Relaxed structures: I4/mmm MoSi2(110) on P-4m2 AlInP2(100) [zincblende (110)]

5 cells of MoSi2(110) on 4 of AlInP2(100), with [3-31] along [010]; the film is strained by +2.2% and +0.8% in the plane and −0.3% along its normal. The learned potential PET-MAD placed the film on the substrate, for up to three pairs of terminations. DFT then relaxed up to 6 Å on each side of the interface, with the rest of the substrate held and the rest of the film rigid, and the same atoms of each slab alone.

The interface (20 Al, 20 In, 30 Mo, 40 P and 60 Si atoms), relaxed in r2SCAN+rVV10:
170
Lattice="-7.9992 0 0 -3.9996 -11.3759 0 0 0 44.8" pbc="T T F"
P -10.004 -7.439 6.645
P -6.004 -7.439 6.645
P -6.004 -1.75 6.645
P -2.005 -1.75 6.645
In -8.005 -6.11 7.227
In -4.005 -6.11 7.227
In -8.005 -0.422 7.227
In -4.005 -0.422 7.227
Al -9.998 -8.556 8.734
Al -5.999 -8.556 8.734
Al -5.999 -2.868 8.734
Al -1.999 -2.868 8.734
P -7.999 -9.848 8.783
P -4 -9.848 8.783
P -8 -4.16 8.783
P -4 -4.16 8.783
P -9.998 -7.271 10.776
P -5.998 -7.271 10.776
In -7.997 -5.705 10.823
In -3.997 -5.705 10.823
P -5.998 -1.583 10.776
P -1.998 -1.583 10.776
In -7.997 -0.018 10.823
In -3.997 -0.018 10.823
P -7.999 -9.826 12.791
P -4 -9.826 12.791
Al -9.999 -8.532 12.791
Al -5.999 -8.532 12.791
P -7.999 -4.138 12.791
P -4 -4.138 12.791
Al -5.999 -2.844 12.791
Al -2 -2.844 12.791
P -9.999 -7.238 14.791
P -5.999 -7.238 14.791
In -7.999 -5.688 14.791
In -4 -5.688 14.791
P -5.999 -1.55 14.791
P -2 -1.55 14.791
In -4 0 14.791
In 0 0 14.791
P -7.999 -9.826 16.791
P -4 -9.826 16.791
Al -9.999 -8.532 16.791
Al -5.999 -8.532 16.791
P -7.999 -4.138 16.791
P -4 -4.138 16.791
Al -5.999 -2.844 16.791
Al -2 -2.844 16.791
P -9.999 -7.238 18.791
P -5.999 -7.238 18.791
In -7.999 -5.688 18.791
In -4 -5.688 18.791
P -5.999 -1.55 18.791
P -2 -1.55 18.791
In -4 0 18.791
In 0 0 18.791
P -7.979 -9.774 20.738
P -4.008 -9.789 20.824
Al -9.991 -8.514 20.778
Al -6.006 -8.475 20.824
P -3.993 -4.182 20.824
Al -5.995 -2.885 20.753
Al -1.958 -2.907 20.755
P -7.967 -4.209 20.862
P -5.981 -1.463 22.625
In -3.922 -0.071 22.586
P -1.918 -1.562 22.697
In -3.981 -11.319 22.85
P -9.992 -7.21 22.75
In -4.069 -5.783 22.822
P -6.099 -7.3 22.931
In -8.057 -5.588 23.047
Al -5.603 -2.586 24.646
Al -9.575 -8.402 24.739
Al -2.039 -2.792 24.692
P -8.069 -10.233 24.767
Al -6.065 -8.865 24.77
P -3.935 -4.209 24.754
P -7.726 -3.712 24.947
P -3.672 -9.906 25.015
Si -7.547 -0.146 26.757
Si -6.246 -6.999 26.9
Si -7.501 -4.84 26.898
Mo -4.782 -0.15 26.942
Si -7.518 -9.239 26.994
Si -3.556 -6.934 27.027
Si -2.191 -4.788 27.006
Si -3.488 -2.384 26.989
Mo -0.888 -2.441 27.014
Si -2.169 -0.18 27.026
Si -10.265 -9.215 27.108
Mo -4.917 -9.219 27.098
Mo -8.929 -7.046 27.053
Mo -4.809 -4.675 27.075
Si -6.154 -2.358 27.06
Mo -10.87 -10.422 29.225
Si -8.211 -10.416 29.196
Si -5.536 -10.376 29.237
Si -9.527 -8.09 29.245
Si -4.228 -8.115 29.242
Si -8.23 -5.852 29.227
Si -5.53 -5.842 29.214
Mo -6.875 -3.58 29.194
Si -4.192 -3.582 29.214
Si -1.526 -3.551 29.193
Si -8.221 -1.299 29.199
Si -5.517 -1.267 29.215
Mo -6.879 -8.094 29.253
Mo -2.869 -5.848 29.283
Mo -2.874 -1.279 29.256
Si -10.214 -9.275 31.47
Mo -4.869 -9.258 31.489
Si -7.533 -9.241 31.472
Mo -8.871 -6.981 31.493
Si -6.216 -6.988 31.474
Si -3.531 -6.965 31.487
Si -7.524 -4.689 31.469
Mo -4.876 -4.697 31.487
Si -2.209 -4.709 31.476
Si -6.21 -2.445 31.458
Si -3.526 -2.416 31.477
Mo -0.862 -2.429 31.476
Mo -4.871 -0.152 31.48
Si -2.211 -0.164 31.48
Si -7.526 -0.143 31.478
Mo -10.87 -10.393 33.726
Si -8.209 -10.41 33.726
Si -5.53 -10.371 33.727
Si -9.53 -8.096 33.727
Mo -6.87 -8.118 33.726
Si -4.21 -8.135 33.726
Si -8.209 -5.859 33.726
Si -5.53 -5.821 33.727
Mo -2.871 -5.843 33.726
Mo -6.87 -3.568 33.726
Si -4.21 -3.584 33.726
Si -1.531 -3.545 33.727
Si -8.209 -1.309 33.726
Si -5.53 -1.27 33.727
Mo -2.871 -1.293 33.726
Mo -4.868 -9.255 35.939
Mo -8.868 -6.98 35.939
Mo -4.868 -4.705 35.939
Mo -0.869 -2.43 35.939
Mo -4.868 -0.154 35.939
Si -10.21 -9.266 35.979
Si -7.525 -9.24 35.981
Si -6.21 -6.991 35.979
Si -3.526 -6.965 35.981
Si -7.525 -4.689 35.981
Si -2.211 -4.716 35.979
Si -6.21 -2.441 35.979
Si -3.526 -2.414 35.981
Si -2.211 -0.166 35.979
Si -7.525 -0.139 35.981
Mo -10.862 -10.392 38.109
Mo -6.863 -8.117 38.109
Mo -2.863 -5.842 38.109
Mo -6.863 -3.567 38.109
Mo -2.863 -1.292 38.109
Si -8.215 -10.41 38.194
Si -5.513 -10.375 38.196
Si -9.512 -8.1 38.196
Si -4.215 -8.135 38.194
Si -8.215 -5.86 38.194
Si -5.513 -5.824 38.196
Si -4.215 -3.585 38.194
Si -1.513 -3.549 38.196
Si -8.215 -1.31 38.194
Si -5.513 -1.274 38.196

The strained slab of I4/mmm MoSi2(110) alone (30 Mo and 60 Si atoms), relaxed in r2SCAN+rVV10:
90
Lattice="-7.9992 0 0 -3.9996 -11.3759 0 0 0 25.6" pbc="T T F"
Si -10.248 -9.294 7.175
Si -7.464 -9.213 7.175
Si -6.248 -7.019 7.175
Si -3.465 -6.938 7.175
Si -7.464 -4.663 7.175
Si -2.249 -4.744 7.175
Si -6.248 -2.468 7.175
Si -3.465 -2.388 7.175
Si -2.249 -0.193 7.175
Si -7.464 -0.112 7.175
Mo -4.856 -9.254 7.257
Mo -8.856 -6.978 7.257
Mo -4.856 -4.703 7.257
Mo -0.857 -2.428 7.257
Mo -4.856 -0.153 7.257
Mo -10.856 -10.391 9.442
Si -8.205 -10.41 9.398
Si -5.508 -10.372 9.399
Si -9.508 -8.097 9.399
Mo -6.856 -8.116 9.442
Si -4.205 -8.134 9.398
Si -8.205 -5.859 9.398
Si -5.508 -5.822 9.399
Mo -2.857 -5.841 9.442
Mo -6.856 -3.566 9.442
Si -4.205 -3.584 9.398
Si -1.508 -3.547 9.399
Si -8.205 -1.309 9.398
Si -5.508 -1.272 9.399
Mo -2.857 -1.29 9.442
Si -10.195 -9.262 11.671
Mo -4.856 -9.253 11.672
Si -7.516 -9.243 11.671
Mo -8.856 -6.978 11.672
Si -6.196 -6.987 11.671
Si -3.517 -6.968 11.671
Si -7.516 -4.693 11.671
Mo -4.856 -4.702 11.672
Si -2.196 -4.712 11.671
Si -6.196 -2.437 11.671
Si -3.517 -2.418 11.671
Mo -0.857 -2.427 11.672
Mo -4.856 -0.152 11.672
Si -2.196 -0.161 11.671
Si -7.516 -0.143 11.671
Mo -10.856 -10.391 13.916
Si -8.195 -10.408 13.916
Si -5.516 -10.369 13.918
Si -9.516 -8.094 13.918
Mo -6.856 -8.116 13.916
Si -4.196 -8.133 13.916
Si -8.195 -5.857 13.916
Si -5.516 -5.819 13.918
Mo -2.857 -5.841 13.916
Mo -6.856 -3.566 13.916
Si -4.196 -3.582 13.916
Si -1.517 -3.544 13.918
Si -8.195 -1.307 13.916
Si -5.516 -1.268 13.918
Mo -2.857 -1.291 13.916
Mo -4.854 -9.253 16.13
Mo -8.854 -6.978 16.13
Mo -4.854 -4.703 16.13
Mo -0.855 -2.428 16.13
Mo -4.854 -0.153 16.13
Si -10.196 -9.264 16.17
Si -7.511 -9.238 16.172
Si -6.196 -6.989 16.17
Si -3.512 -6.963 16.172
Si -7.511 -4.688 16.172
Si -2.197 -4.714 16.17
Si -6.196 -2.439 16.17
Si -3.512 -2.412 16.172
Si -2.197 -0.164 16.17
Si -7.511 -0.137 16.172
Mo -10.848 -10.39 18.3
Mo -6.849 -8.115 18.3
Mo -2.849 -5.84 18.3
Mo -6.849 -3.565 18.3
Mo -2.849 -1.29 18.3
Si -8.201 -10.409 18.385
Si -5.499 -10.373 18.386
Si -9.498 -8.098 18.386
Si -4.202 -8.133 18.385
Si -8.201 -5.858 18.385
Si -5.499 -5.823 18.386
Si -4.202 -3.583 18.385
Si -1.499 -3.547 18.386
Si -8.201 -1.308 18.385
Si -5.499 -1.272 18.386

The interface (20 Al, 20 In, 30 Mo, 40 P and 60 Si atoms), relaxed in r2SCAN+rVV10:
170
Lattice="-7.9992 0 0 -3.9996 -11.3759 0 0 0 44.8" pbc="T T F"
P -8.002 -9.929 6.52
P -4.002 -9.929 6.52
P -8.002 -4.241 6.52
P -4.002 -4.241 6.52
Al -10.001 -8.902 7.194
Al -6.002 -8.902 7.194
Al -6.002 -3.214 7.194
Al -2.002 -3.214 7.194
In -7.998 -11.355 8.645
In -3.998 -11.355 8.645
In -7.998 -5.667 8.645
In -3.998 -5.667 8.645
P -9.999 -7.213 8.812
P -5.999 -7.213 8.812
P -5.999 -1.525 8.812
P -2 -1.525 8.812
P -7.998 -9.85 10.732
P -3.999 -9.85 10.732
P -7.998 -4.162 10.732
P -3.999 -4.162 10.732
Al -9.998 -8.547 10.789
Al -5.998 -8.547 10.789
Al -5.998 -2.859 10.789
Al -1.998 -2.859 10.789
P -9.999 -7.238 12.761
P -5.999 -7.238 12.761
In -7.999 -5.688 12.761
In -4 -5.688 12.761
P -5.999 -1.55 12.761
P -2 -1.55 12.761
In -4 0 12.761
In 0 0 12.761
P -7.999 -9.826 14.761
P -4 -9.826 14.761
Al -9.999 -8.532 14.761
Al -5.999 -8.532 14.761
P -7.999 -4.138 14.761
P -4 -4.138 14.761
Al -5.999 -2.844 14.761
Al -2 -2.844 14.761
P -9.999 -7.238 16.761
P -5.999 -7.238 16.761
In -7.999 -5.688 16.761
In -4 -5.688 16.761
P -5.999 -1.55 16.761
P -2 -1.55 16.761
In -4 0 16.761
In 0 0 16.761
P -7.999 -9.826 18.76
P -4 -9.826 18.76
Al -9.999 -8.532 18.76
Al -5.999 -8.532 18.76
P -7.999 -4.138 18.76
P -4 -4.138 18.76
Al -5.999 -2.844 18.76
Al -2 -2.844 18.76
P -5.956 -7.208 20.74
In -7.989 -0.023 20.748
In -3.996 -0.044 20.712
P -10.004 -7.193 20.761
In -7.969 -5.683 20.763
In -3.992 -5.63 20.798
P -5.987 -1.56 20.775
P -1.999 -1.583 20.782
P -8.041 -9.744 22.574
Al -5.991 -8.605 22.646
P -7.917 -4.045 22.702
P -3.964 -9.844 22.753
Al -10.025 -8.454 22.789
Al -2.003 -2.896 22.796
P -4.057 -4.155 22.881
Al -5.96 -2.71 22.864
In -7.416 -10.981 24.635
In -7.897 -0.129 24.643
P -9.962 -7.048 24.692
In -7.822 -5.561 24.681
P -6.249 -7.738 24.83
In -4.293 -5.868 24.775
P -1.925 -1.683 24.772
P -5.526 -1.256 24.88
Si -5.203 -2.467 26.82
Mo -6.606 -9.224 27.026
Si -9.261 -9.252 27.07
Si -3.904 -9.265 27.092
Si -5.24 -7.017 27.138
Mo -2.573 -6.981 27.147
Si -9.23 -4.631 27.131
Si -3.918 -4.59 27.141
Si -7.878 -2.449 27.145
Si -7.931 -6.949 27.232
Mo -6.581 -4.709 27.179
Mo -2.504 -2.377 27.187
Mo -6.59 -0.138 27.166
Si -3.9 -0.139 27.235
Si -1.21 -0.134 27.168
Si -9.924 -10.391 29.331
Si -5.931 -8.127 29.336
Si -3.234 -8.091 29.328
Si -9.918 -5.837 29.328
Mo -4.56 -5.814 29.343
Si -5.924 -3.543 29.33
Si -7.215 -1.257 29.33
Si -7.238 -10.35 29.357
Mo -4.594 -10.35 29.363
Mo -8.573 -8.115 29.37
Si -7.214 -5.788 29.357
Mo -8.572 -3.551 29.389
Si -3.227 -3.521 29.358
Mo -4.571 -1.283 29.371
Si -1.902 -1.295 29.358
Si -9.236 -9.221 31.61
Mo -6.575 -9.235 31.604
Si -3.916 -9.245 31.604
Si -7.919 -6.974 31.601
Mo -2.578 -6.96 31.604
Si -5.23 -6.945 31.597
Si -9.232 -4.673 31.605
Mo -6.568 -4.688 31.606
Si -3.915 -4.7 31.595
Si -7.913 -2.419 31.602
Si -5.23 -2.394 31.607
Mo -2.571 -2.407 31.614
Si -3.92 -0.153 31.592
Mo -6.579 -0.13 31.605
Si -1.233 -0.119 31.605
Si -9.914 -10.391 33.851
Si -7.235 -10.352 33.853
Mo -4.575 -10.374 33.851
Mo -8.575 -8.099 33.851
Si -5.914 -8.116 33.851
Si -3.235 -8.077 33.853
Si -9.914 -5.84 33.851
Si -7.235 -5.801 33.853
Mo -4.575 -5.824 33.851
Si -5.914 -3.565 33.851
Mo -8.575 -3.549 33.851
Si -3.235 -3.526 33.853
Si -7.235 -1.251 33.853
Mo -4.575 -1.274 33.851
Si -1.915 -1.29 33.851
Si -9.23 -9.221 36.106
Mo -6.573 -9.236 36.065
Si -3.915 -9.247 36.105
Si -7.915 -6.972 36.105
Mo -2.573 -6.961 36.065
Si -5.23 -6.946 36.106
Si -9.23 -4.67 36.106
Mo -6.573 -4.686 36.065
Si -3.915 -4.697 36.105
Si -7.915 -2.422 36.105
Si -5.23 -2.395 36.106
Mo -2.573 -2.411 36.065
Mo -6.573 -0.136 36.065
Si -3.915 -0.147 36.105
Si -1.231 -0.12 36.106
Mo -4.568 -10.373 38.235
Mo -8.567 -8.098 38.235
Mo -4.568 -5.823 38.235
Mo -8.567 -3.548 38.235
Mo -4.568 -1.272 38.235
Si -9.92 -10.391 38.32
Si -7.217 -10.356 38.321
Si -5.92 -8.116 38.32
Si -3.217 -8.081 38.321
Si -9.92 -5.841 38.32
Si -7.217 -5.805 38.321
Si -5.92 -3.566 38.32
Si -3.217 -3.53 38.321
Si -7.217 -1.255 38.321
Si -1.921 -1.291 38.32
